Relaxed crystal structures

ScPd2Ge (Fm-3m), relaxed in r2SCAN:
{"group": "Fm-3m", "cell": {"a": 6.347}, "sites": [["Sc", "4a", 0, 0, 0], ["Ge", "4b", 0.5, 0.5, 0.5], ["Pd", "8c", 0.25, 0.25, 0.25]]}

Pd4In3Ge (Im-3m), relaxed in r2SCAN:
{"group": "Im-3m", "cell": {"a": 6.488}, "sites": [["Ge", "2a", 0, 0, 0], ["In", "6b", 0, 0.5, 0.5], ["Pd", "8c", 0.25, 0.25, 0.25]]}

Ba2Pd3Ge (R-3m), relaxed in r2SCAN-L:
{"group": "R-3m", "cell": {"a": 5.926, "c": 13.32}, "sites": [["Ba", "6c", 0, 0, 0.374], ["Pd", "9d", 0.5, 0, 0.5], ["Ge", "3a", 0, 0, 0]]}

Hf3Pd4Ge (Im-3m), relaxed in r2SCAN-L:
{"group": "Im-3m", "cell": {"a": 6.579}, "sites": [["Ge", "2a", 0, 0, 0], ["Hf", "6b", 0, 0.5, 0.5], ["Pd", "8c", 0.25, 0.25, 0.25]]}

Hf3Pd4Ge (Im-3m), relaxed in r2SCAN:
{"group": "Im-3m", "cell": {"a": 6.544}, "sites": [["Ge", "2a", 0, 0, 0], ["Hf", "6b", 0, 0.5, 0.5], ["Pd", "8c", 0.25, 0.25, 0.25]]}

La2Pd3Ge (R-3m), relaxed in r2SCAN:
{"group": "R-3m", "cell": {"a": 5.691, "c": 12.854}, "sites": [["La", "6c", 0, 0, 0.379], ["Pd", "9d", 0.5, 0, 0.5], ["Ge", "3a", 0, 0, 0]]}

K2Pd3Ge (R-3m), relaxed in r2SCAN-L:
{"group": "R-3m", "cell": {"a": 5.818, "c": 12.382}, "sites": [["K", "6c", 0, 0, 0.3785], ["Pd", "9d", 0.5, 0, 0.5], ["Ge", "3a", 0, 0, 0]]}
